Relaxed structures from a DFT study of these cases:
- tricarbonyl(trimethylenemethane)ruthenium adsorbed on Si(100)-(2×1), with one H on each dimer atom
- the reaction Si-H* + Ru(tmm)(CO)3 → Si-Ru(CO)3(tmm·H)* (Ru(tmm)(CO)3 = tricarbonyl(trimethylenemethane)ruthenium) on Si(100)-(2×1), with one H on each dimer atom
- the reaction Ru(tmm)(CO)3 → Ru(tmm)(CO)2* + CO (Ru(tmm)(CO)3 = tricarbonyl(trimethylenemethane)ruthenium) on Si(100)-(2×1), with one H on each dimer atom

They can include metastable forms and reference structures, such as a clean host or a free molecule. Learned potentials proposed many of the starting structures, and made any amorphous part.

A slab (C7H30O3RuSi56), relaxed in r2SCAN+rVV10 with the first 32 atoms held:
97
Lattice="10.8715 0 0 0 10.8715 0 0 0 30" pbc="T T F"
H 0.806 0.806 6.006
H 6.239 0.804 6
H 1.912 1.912 6.006
H 7.35 1.914 6
H 3.524 3.524 6.006
H 8.957 3.522 6
H 4.63 4.63 6.006
H 10.068 4.632 6
H 0.804 6.239 6
H 6.242 6.242 6.006
H 7.348 7.348 6.006
H 1.914 7.35 6
H 3.522 8.957 6
H 8.959 8.959 6.006
H 4.632 10.068 6
H 10.066 10.066 6.006
Si 0 0 6.928
Si 5.436 0 6.928
Si 2.718 2.718 6.928
Si 8.154 2.718 6.928
Si 0 5.436 6.928
Si 5.436 5.436 6.928
Si 2.718 8.154 6.928
Si 8.154 8.154 6.928
Si 4.077 1.359 8.287
Si 9.513 1.359 8.287
Si 1.359 4.077 8.287
Si 6.795 4.077 8.287
Si 4.077 6.795 8.287
Si 9.513 6.795 8.287
Si 1.359 9.513 8.287
Si 6.795 9.513 8.287
Si 8.13 0.024 9.644
Si 5.459 2.694 9.644
Si 10.849 2.741 9.643
Si 8.177 5.412 9.643
Si 2.696 5.458 9.644
Si 0.023 8.131 9.644
Si 5.412 8.178 9.643
Si 2.741 10.849 9.644
Si 1.36 1.36 10.918
Si 4.077 4.075 10.919
Si 6.795 6.795 10.914
Si 9.512 9.515 10.918
Si 6.793 1.358 11.086
Si 9.513 4.076 11.083
Si 1.36 6.795 11.084
Si 4.078 9.514 11.084
Si 0.002 0.001 12.233
Si 2.719 2.715 12.237
Si 5.437 5.437 12.231
Si 8.151 8.156 12.23
Si 5.434 0.001 12.49
Si 8.154 2.717 12.484
Si 0.002 5.434 12.482
Si 2.72 8.155 12.484
Si 9.591 1.285 13.726
Si 4 1.435 13.735
Si 1.435 4.001 13.726
Si 6.72 4.154 13.723
Si 4.154 6.718 13.723
Si 9.438 6.871 13.716
Si 6.865 9.432 13.727
Si 1.287 9.592 13.725
Si 0.508 2.212 14.948
Si 4.925 3.234 14.938
Si 3.222 4.934 14.944
Si 7.648 5.949 14.933
Si 5.941 7.643 14.947
Si 10.371 8.656 14.936
Si 8.667 10.353 14.926
Si 2.208 0.508 14.952
H 2.569 0.13 16.35
H 0.131 2.591 16.343
H 5.314 2.872 16.329
H 2.848 5.31 16.339
H 8.036 5.591 16.33
H 5.569 7.997 16.346
H 10.739 8.282 16.335
H 8.294 10.716 16.323
H 8.353 2.183 16.959
O 5.447 10.787 17.005
H 7.926 3.789 17.746
C 5.89 0.561 17.842
C 8.119 2.73 17.866
H 8.979 0.248 18.373
C 8.643 2.261 19.111
C 5.273 3.022 19.12
O 4.485 3.85 19.077
C 8.723 0.84 19.243
Ru 6.643 1.69 19.188
H 8.995 0.422 20.204
H 7.964 4.012 20.197
C 8.156 2.948 20.266
C 5.969 0.743 20.71
H 8.421 2.574 21.247
O 5.604 0.171 21.631

A slab (C7H30O3RuSi56), relaxed in r2SCAN+rVV10 with the first 32 atoms held:
97
Lattice="10.8715 0 0 0 10.8715 0 0 0 30" pbc="T T F"
H 0.806 0.806 6.006
H 6.239 0.804 6
H 1.912 1.912 6.006
H 7.35 1.914 6
H 3.524 3.524 6.006
H 8.957 3.522 6
H 4.63 4.63 6.006
H 10.068 4.632 6
H 0.804 6.239 6
H 6.242 6.242 6.006
H 7.348 7.348 6.006
H 1.914 7.35 6
H 3.522 8.957 6
H 8.959 8.959 6.006
H 4.632 10.068 6
H 10.066 10.066 6.006
Si 0 0 6.928
Si 5.436 0 6.928
Si 2.718 2.718 6.928
Si 8.154 2.718 6.928
Si 0 5.436 6.928
Si 5.436 5.436 6.928
Si 2.718 8.154 6.928
Si 8.154 8.154 6.928
Si 4.077 1.359 8.287
Si 9.513 1.359 8.287
Si 1.359 4.077 8.287
Si 6.795 4.077 8.287
Si 4.077 6.795 8.287
Si 9.513 6.795 8.287
Si 1.359 9.513 8.287
Si 6.795 9.513 8.287
Si 8.131 0.023 9.643
Si 5.459 2.695 9.643
Si 10.848 2.743 9.644
Si 8.178 5.413 9.644
Si 2.694 5.459 9.644
Si 0.023 8.13 9.644
Si 5.413 8.176 9.644
Si 2.741 10.849 9.643
Si 1.359 1.361 10.917
Si 4.077 4.077 10.917
Si 6.797 6.795 10.918
Si 9.512 9.511 10.917
Si 6.796 1.361 11.082
Si 9.517 4.082 11.087
Si 1.356 6.792 11.086
Si 4.075 9.511 11.083
Si -0.001 0 12.229
Si 2.717 2.721 12.234
Si 5.438 5.435 12.232
Si 8.155 8.153 12.236
Si 5.436 0 12.478
Si 8.157 2.723 12.482
Si 0 5.438 12.499
Si 2.715 8.151 12.483
Si 9.588 1.285 13.719
Si 4.004 1.434 13.718
Si 1.441 4.001 13.734
Si 6.722 4.153 13.725
Si 4.152 6.717 13.722
Si 9.435 6.878 13.739
Si 6.869 9.44 13.72
Si 1.279 9.587 13.721
Si 2.217 0.5 14.934
Si 0.516 2.198 14.932
Si 4.937 3.217 14.939
Si 3.242 4.92 14.943
Si 7.633 5.952 14.941
Si 5.935 7.655 14.939
Si 10.354 8.68 14.947
Si 8.652 10.376 14.939
H 2.59 0.127 16.333
H 0.145 2.55 16.334
H 5.303 2.839 16.336
H 2.903 5.293 16.348
H 7.984 5.581 16.345
H 5.558 8.029 16.335
H 8.274 10.755 16.331
H 10.727 8.339 16.351
O 0.148 5.582 16.471
C 10.588 5.117 17.426
O 7.959 2.453 17.58
C 8.675 3.162 18.121
H 1.594 3.053 18.721
Ru 9.921 4.308 19.015
H 0.356 1.777 19.185
C 0.692 2.804 19.267
C 8.678 5.696 19.454
O 7.952 6.533 19.738
H 1.611 5.232 19.871
C 0.364 3.55 20.441
C 0.706 4.938 20.388
H 9.584 2.246 20.97
C 9.953 3.263 21.004
H 0.384 5.586 21.193
H 9.595 3.874 21.823

A slab (C7H30O3RuSi56), relaxed in r2SCAN+rVV10 with the first 32 atoms held:
97
Lattice="10.8715 0 0 0 10.8715 0 0 0 30" pbc="T T F"
H 0.806 0.806 6.006
H 6.239 0.804 6
H 1.912 1.912 6.006
H 7.35 1.914 6
H 3.524 3.524 6.006
H 8.957 3.522 6
H 4.63 4.63 6.006
H 10.068 4.632 6
H 0.804 6.239 6
H 6.242 6.242 6.006
H 7.348 7.348 6.006
H 1.914 7.35 6
H 3.522 8.957 6
H 8.959 8.959 6.006
H 4.632 10.068 6
H 10.066 10.066 6.006
Si 0 0 6.928
Si 5.436 0 6.928
Si 2.718 2.718 6.928
Si 8.154 2.718 6.928
Si 0 5.436 6.928
Si 5.436 5.436 6.928
Si 2.718 8.154 6.928
Si 8.154 8.154 6.928
Si 4.077 1.359 8.287
Si 9.513 1.359 8.287
Si 1.359 4.077 8.287
Si 6.795 4.077 8.287
Si 4.077 6.795 8.287
Si 9.513 6.795 8.287
Si 1.359 9.513 8.287
Si 6.795 9.513 8.287
Si 8.13 0.024 9.643
Si 5.459 2.695 9.644
Si 10.849 2.74 9.644
Si 8.177 5.413 9.644
Si 2.695 5.459 9.643
Si 0.024 8.13 9.643
Si 5.412 8.178 9.644
Si 2.742 10.849 9.644
Si 1.361 1.359 10.919
Si 4.076 4.076 10.918
Si 6.794 6.796 10.918
Si 9.513 9.513 10.915
Si 6.794 1.358 11.084
Si 9.513 4.076 11.084
Si 1.361 6.795 11.083
Si 4.078 9.514 11.086
Si -0.001 -0.001 12.231
Si 2.721 2.718 12.237
Si 5.436 5.435 12.233
Si 8.152 8.157 12.231
Si 5.435 0.002 12.49
Si 8.153 2.716 12.484
Si 0.003 5.435 12.482
Si 2.719 8.154 12.484
Si 9.59 1.282 13.723
Si 4.002 1.437 13.734
Si 1.436 4.001 13.726
Si 6.716 4.15 13.724
Si 4.152 6.717 13.725
Si 9.437 6.87 13.716
Si 6.876 9.442 13.728
Si 1.283 9.588 13.723
Si 2.203 0.512 14.937
Si 0.503 2.214 14.944
Si 3.224 4.929 14.948
Si 7.653 5.937 14.936
Si 5.955 7.641 14.927
Si 10.36 8.66 14.933
Si 8.666 10.367 14.947
Si 4.928 3.229 14.952
H 2.567 0.122 16.327
H 0.126 2.588 16.339
H 5.307 2.867 16.349
H 2.846 5.307 16.343
H 8.026 5.568 16.334
H 5.591 8.012 16.325
H 10.719 8.272 16.33
H 8.312 10.739 16.347
H 3.261 7.964 16.98
O 5.524 10.868 16.998
H 1.652 8.396 17.756
C 4.877 10.437 17.84
C 2.71 8.206 17.881
H 5.194 7.359 18.409
O 1.579 0.982 19.049
C 2.409 0.196 19.101
C 3.177 7.697 19.134
Ru 3.743 9.7 19.191
C 4.597 7.624 19.272
H 5.012 7.363 20.238
H 1.42 8.385 20.205
C 2.484 8.197 20.281
C 4.686 10.394 20.705
H 2.855 7.945 21.266
O 5.249 10.769 21.627

A slab (C7H30O3RuSi56), relaxed in r2SCAN+rVV10 with the first 32 atoms held:
97
Lattice="10.8715 0 0 0 10.8715 0 0 0 30" pbc="T T F"
H 0.806 0.806 6.006
H 6.239 0.804 6
H 1.912 1.912 6.006
H 7.35 1.914 6
H 3.524 3.524 6.006
H 8.957 3.522 6
H 4.63 4.63 6.006
H 10.068 4.632 6
H 0.804 6.239 6
H 6.242 6.242 6.006
H 7.348 7.348 6.006
H 1.914 7.35 6
H 3.522 8.957 6
H 8.959 8.959 6.006
H 4.632 10.068 6
H 10.066 10.066 6.006
Si 0 0 6.928
Si 5.436 0 6.928
Si 2.718 2.718 6.928
Si 8.154 2.718 6.928
Si 0 5.436 6.928
Si 5.436 5.436 6.928
Si 2.718 8.154 6.928
Si 8.154 8.154 6.928
Si 4.077 1.359 8.287
Si 9.513 1.359 8.287
Si 1.359 4.077 8.287
Si 6.795 4.077 8.287
Si 4.077 6.795 8.287
Si 9.513 6.795 8.287
Si 1.359 9.513 8.287
Si 6.795 9.513 8.287
Si 8.13 0.023 9.644
Si 5.459 2.694 9.643
Si 10.85 2.74 9.644
Si 8.176 5.414 9.643
Si 2.695 5.459 9.643
Si 0.024 8.131 9.643
Si 5.412 8.178 9.644
Si 2.742 10.848 9.644
Si 1.361 1.357 10.918
Si 4.077 4.077 10.917
Si 6.793 6.797 10.917
Si 9.513 9.513 10.917
Si 6.792 1.357 11.084
Si 9.512 4.077 11.081
Si 1.361 6.797 11.084
Si 4.077 9.514 11.087
Si 2.72 2.716 12.233
Si 5.433 5.438 12.232
Si 8.151 8.157 12.233
Si 0.002 10.869 12.233
Si 5.435 0 12.491
Si 8.152 2.717 12.479
Si 0.001 5.437 12.479
Si 2.719 8.156 12.489
Si 9.587 1.283 13.718
Si 4.002 1.437 13.733
Si 1.435 4.003 13.718
Si 6.718 4.151 13.717
Si 4.151 6.718 13.729
Si 9.439 6.871 13.717
Si 6.873 9.439 13.732
Si 1.282 9.587 13.731
Si 2.197 0.52 14.936
Si 0.498 2.22 14.936
Si 4.928 3.234 14.941
Si 3.223 4.924 14.94
Si 7.654 5.936 14.933
Si 5.953 7.635 14.934
Si 10.36 8.659 14.94
Si 8.669 10.364 14.941
H 2.553 0.161 16.34
H 0.124 2.594 16.332
H 5.302 2.894 16.344
H 2.849 5.268 16.342
H 8.027 5.562 16.331
H 5.593 7.992 16.338
H 10.703 8.284 16.342
H 8.33 10.736 16.344
O 5.638 0.195 16.775
O 2.511 7.942 16.932
C 5.071 10.516 17.603
C 3.101 8.548 17.703
H 6.701 8.287 18.997
Ru 4.141 9.546 18.957
H 5.402 6.99 19.067
C 2.825 0.017 19.315
C 5.713 7.994 19.33
O 2.044 0.82 19.549
H 6.494 10.317 20.382
C 5.168 8.603 20.503
H 3.452 7.276 20.552
C 5.509 9.98 20.681
C 3.804 8.275 20.777
H 5.039 10.534 21.484
H 3.295 8.791 21.581

A slab (C7H30O3RuSi56), relaxed in r2SCAN+rVV10 with the first 32 atoms held:
97
Lattice="10.8715 0 0 0 10.8715 0 0 0 30" pbc="T T F"
H 0.806 0.806 6.006
H 6.239 0.804 6
H 1.912 1.912 6.006
H 7.35 1.914 6
H 3.524 3.524 6.006
H 8.957 3.522 6
H 4.63 4.63 6.006
H 10.068 4.632 6
H 0.804 6.239 6
H 6.242 6.242 6.006
H 7.348 7.348 6.006
H 1.914 7.35 6
H 3.522 8.957 6
H 8.959 8.959 6.006
H 4.632 10.068 6
H 10.066 10.066 6.006
Si 0 0 6.928
Si 5.436 0 6.928
Si 2.718 2.718 6.928
Si 8.154 2.718 6.928
Si 0 5.436 6.928
Si 5.436 5.436 6.928
Si 2.718 8.154 6.928
Si 8.154 8.154 6.928
Si 4.077 1.359 8.287
Si 9.513 1.359 8.287
Si 1.359 4.077 8.287
Si 6.795 4.077 8.287
Si 4.077 6.795 8.287
Si 9.513 6.795 8.287
Si 1.359 9.513 8.287
Si 6.795 9.513 8.287
Si 8.129 0.024 9.644
Si 5.459 2.694 9.644
Si 10.849 2.741 9.643
Si 8.177 5.413 9.643
Si 2.696 5.458 9.644
Si 0.023 8.132 9.644
Si 5.413 8.178 9.644
Si 2.742 10.849 9.644
Si 1.36 1.36 10.917
Si 4.078 4.075 10.918
Si 6.795 6.795 10.917
Si 9.511 9.514 10.917
Si 6.792 1.357 11.087
Si 9.511 4.075 11.083
Si 1.36 6.796 11.082
Si 4.08 9.516 11.085
Si 10.87 0.003 12.231
Si 2.72 2.716 12.235
Si 5.438 5.434 12.232
Si 8.151 8.156 12.233
Si 5.435 0 12.495
Si 8.151 2.716 12.485
Si 0 5.436 12.478
Si 2.721 8.156 12.481
Si 9.588 1.285 13.725
Si 3.997 1.434 13.737
Si 1.433 4.002 13.718
Si 6.72 4.152 13.728
Si 4.155 6.72 13.72
Si 9.438 6.868 13.717
Si 6.87 9.433 13.734
Si 1.284 9.591 13.719
Si 2.196 0.513 14.943
Si 0.504 2.217 14.939
Si 4.918 3.239 14.938
Si 3.217 4.937 14.937
Si 7.653 5.94 14.939
Si 5.949 7.633 14.943
Si 10.371 8.655 14.934
Si 8.673 10.356 14.934
H 2.531 0.139 16.348
H 0.149 2.592 16.338
H 5.284 2.886 16.342
H 2.843 5.312 16.334
H 8.029 5.585 16.338
H 5.577 7.971 16.348
H 10.745 8.281 16.332
H 8.319 10.723 16.336
O 5.252 10.696 16.584
O 8.381 2.927 17.25
C 5.749 0.318 17.49
C 7.718 2.264 17.906
H 7.87 9.417 18.848
Ru 6.634 1.112 18.98
H 9.17 10.686 19.129
C 8.149 10.364 19.295
C 5.279 2.403 19.383
O 4.466 3.164 19.645
H 5.757 9.514 20.115
C 6.08 10.461 20.53
C 7.468 10.8 20.475
H 8.8 1.615 20.776
C 7.786 1.256 20.901
H 5.478 10.857 21.338
H 7.223 1.69 21.717

A slab (C7H30O3RuSi56), relaxed in r2SCAN+rVV10 with the first 32 atoms held:
97
Lattice="10.8715 0 0 0 10.8715 0 0 0 30" pbc="T T F"
H 0.806 0.806 6.005
H 6.239 0.804 6
H 1.912 1.912 6.005
H 7.35 1.914 6
H 3.524 3.524 6.005
H 8.957 3.522 6
H 4.63 4.63 6.005
H 10.068 4.632 6
H 0.804 6.239 6
H 6.242 6.242 6.005
H 7.348 7.348 6.005
H 1.914 7.35 6
H 3.522 8.957 6
H 8.959 8.959 6.005
H 4.632 10.068 6
H 10.066 10.066 6.005
Si 0 0 6.928
Si 5.436 0 6.928
Si 2.718 2.718 6.928
Si 8.154 2.718 6.928
Si 0 5.436 6.928
Si 5.436 5.436 6.928
Si 2.718 8.154 6.928
Si 8.154 8.154 6.928
Si 4.077 1.359 8.287
Si 9.513 1.359 8.287
Si 1.359 4.077 8.287
Si 6.795 4.077 8.287
Si 4.077 6.795 8.287
Si 9.513 6.795 8.287
Si 1.359 9.513 8.287
Si 6.795 9.513 8.287
Si 5.455 2.69 9.64
Si 10.851 2.735 9.643
Si 8.179 5.408 9.631
Si 0.027 8.133 9.641
Si 5.403 8.186 9.645
Si 2.739 10.853 9.643
Si 8.135 0.018 9.653
Si 2.696 5.464 9.651
Si 1.36 1.356 10.927
Si 4.069 4.062 10.918
Si 6.794 6.791 10.889
Si 9.539 9.517 10.93
Si 6.77 1.342 11.084
Si 9.511 4.074 11.07
Si 1.372 6.825 11.092
Si 4.067 9.527 11.095
Si 5.442 5.429 12.2
Si 8.158 8.141 12.198
Si 2.705 2.714 12.254
Si 0.039 10.862 12.272
Si 8.141 2.702 12.449
Si 0.007 5.446 12.449
Si 5.399 0.01 12.522
Si 2.709 8.204 12.528
Si 9.568 1.278 13.69
Si 1.414 4.024 13.71
Si 6.721 4.136 13.686
Si 4.164 6.72 13.68
Si 9.454 6.87 13.68
Si 6.866 9.399 13.689
Si 3.935 1.444 13.801
Si 1.325 9.665 13.862
Si 0.441 2.257 14.912
Si 4.913 3.273 14.923
Si 3.21 4.97 14.911
Si 7.7 5.888 14.89
Si 5.998 7.554 14.894
Si 10.356 8.647 14.932
Si 8.645 10.347 14.893
Si 2.183 0.611 15.23
H 4.636 9.963 15.539
H 5.336 0.642 16.074
H 10.817 2.71 16.248
H 5.295 2.95 16.334
H 2.86 5.409 16.292
H 8.069 5.518 16.289
H 5.644 7.821 16.318
H 10.662 8.214 16.328
H 8.212 10.744 16.261
C 5.144 10.478 16.353
H 6.113 9.999 16.506
H 3.257 8.64 17.094
C 0.561 0.019 17.629
C 4.398 10.382 17.634
O 10.312 10.662 17.675
Ru 2.38 0.466 17.862
C 2.198 2.367 17.863
C 3.453 9.351 17.889
O 2.134 3.502 17.977
H 5.187 1.39 18.283
C 4.571 0.545 18.568
H 3.344 8.956 18.891
H 4.506 0.354 19.63
C 2.085 0.292 19.752
O 1.823 0.205 20.861

A slab (C6H30O2RuSi56), relaxed in r2SCAN+rVV10 with the first 32 atoms held:
95
Lattice="10.8715 0 0 0 10.8715 0 0 0 30" pbc="T T F"
H 0.806 0.806 6.006
H 6.239 0.804 6
H 1.912 1.912 6.006
H 7.35 1.914 6
H 3.524 3.524 6.006
H 8.957 3.522 6
H 4.63 4.63 6.006
H 10.068 4.632 6
H 0.804 6.239 6
H 6.242 6.242 6.006
H 7.348 7.348 6.006
H 1.914 7.35 6
H 3.522 8.957 6
H 8.959 8.959 6.006
H 4.632 10.068 6
H 10.066 10.066 6.006
Si 0 0 6.928
Si 5.436 0 6.928
Si 2.718 2.718 6.928
Si 8.154 2.718 6.928
Si 0 5.436 6.928
Si 5.436 5.436 6.928
Si 2.718 8.154 6.928
Si 8.154 8.154 6.928
Si 4.077 1.359 8.287
Si 9.513 1.359 8.287
Si 1.359 4.077 8.287
Si 6.795 4.077 8.287
Si 4.077 6.795 8.287
Si 9.513 6.795 8.287
Si 1.359 9.513 8.287
Si 6.795 9.513 8.287
Si 8.126 0.024 9.642
Si 5.456 2.694 9.645
Si 10.851 2.743 9.643
Si 8.179 5.412 9.642
Si 2.697 5.456 9.647
Si 0.025 8.129 9.643
Si 5.412 8.18 9.643
Si 2.741 10.851 9.645
Si 1.362 1.364 10.919
Si 4.072 4.067 10.926
Si 6.797 6.796 10.911
Si 9.51 9.512 10.909
Si 6.787 1.355 11.086
Si 9.516 4.077 11.083
Si 1.364 6.797 11.086
Si 4.078 9.518 11.086
Si 10.863 0.007 12.218
Si 5.437 5.437 12.221
Si 8.158 8.152 12.228
Si 2.72 2.705 12.258
Si 5.43 0 12.502
Si 8.15 2.715 12.474
Si 0.009 5.432 12.483
Si 2.716 8.168 12.487
Si 9.577 1.276 13.715
Si 1.436 3.997 13.741
Si 6.721 4.152 13.709
Si 4.155 6.72 13.71
Si 9.453 6.876 13.715
Si 6.878 9.431 13.726
Si 1.283 9.627 13.711
Si 3.996 1.427 13.77
Si 0.477 2.208 14.945
Si 4.94 3.24 14.948
Si 3.231 4.945 14.944
Si 7.671 5.927 14.923
Si 5.968 7.617 14.92
Si 10.381 8.667 14.934
Si 8.663 10.359 14.949
Si 2.207 0.514 15.025
H 2.653 10.156 16.082
H 0.067 2.589 16.329
H 5.344 2.884 16.34
H 2.864 5.377 16.322
H 8.036 5.552 16.322
H 5.629 7.953 16.333
H 10.773 8.274 16.32
H 8.277 10.743 16.338
H 5.307 10.159 16.749
H 3.678 8.291 17.256
Ru 2.677 0.097 17.553
C 4.91 10.678 17.613
C 2.676 1.995 17.663
O 2.688 3.129 17.829
H 5.459 0.683 17.934
C 0.837 10.755 17.966
C 3.337 8.887 18.092
O 10.613 10.618 18.278
C 4.162 9.945 18.583
H 2.658 8.397 18.779
C 3.526 10.754 19.584
H 4.039 0.768 19.937
H 2.853 10.281 20.288
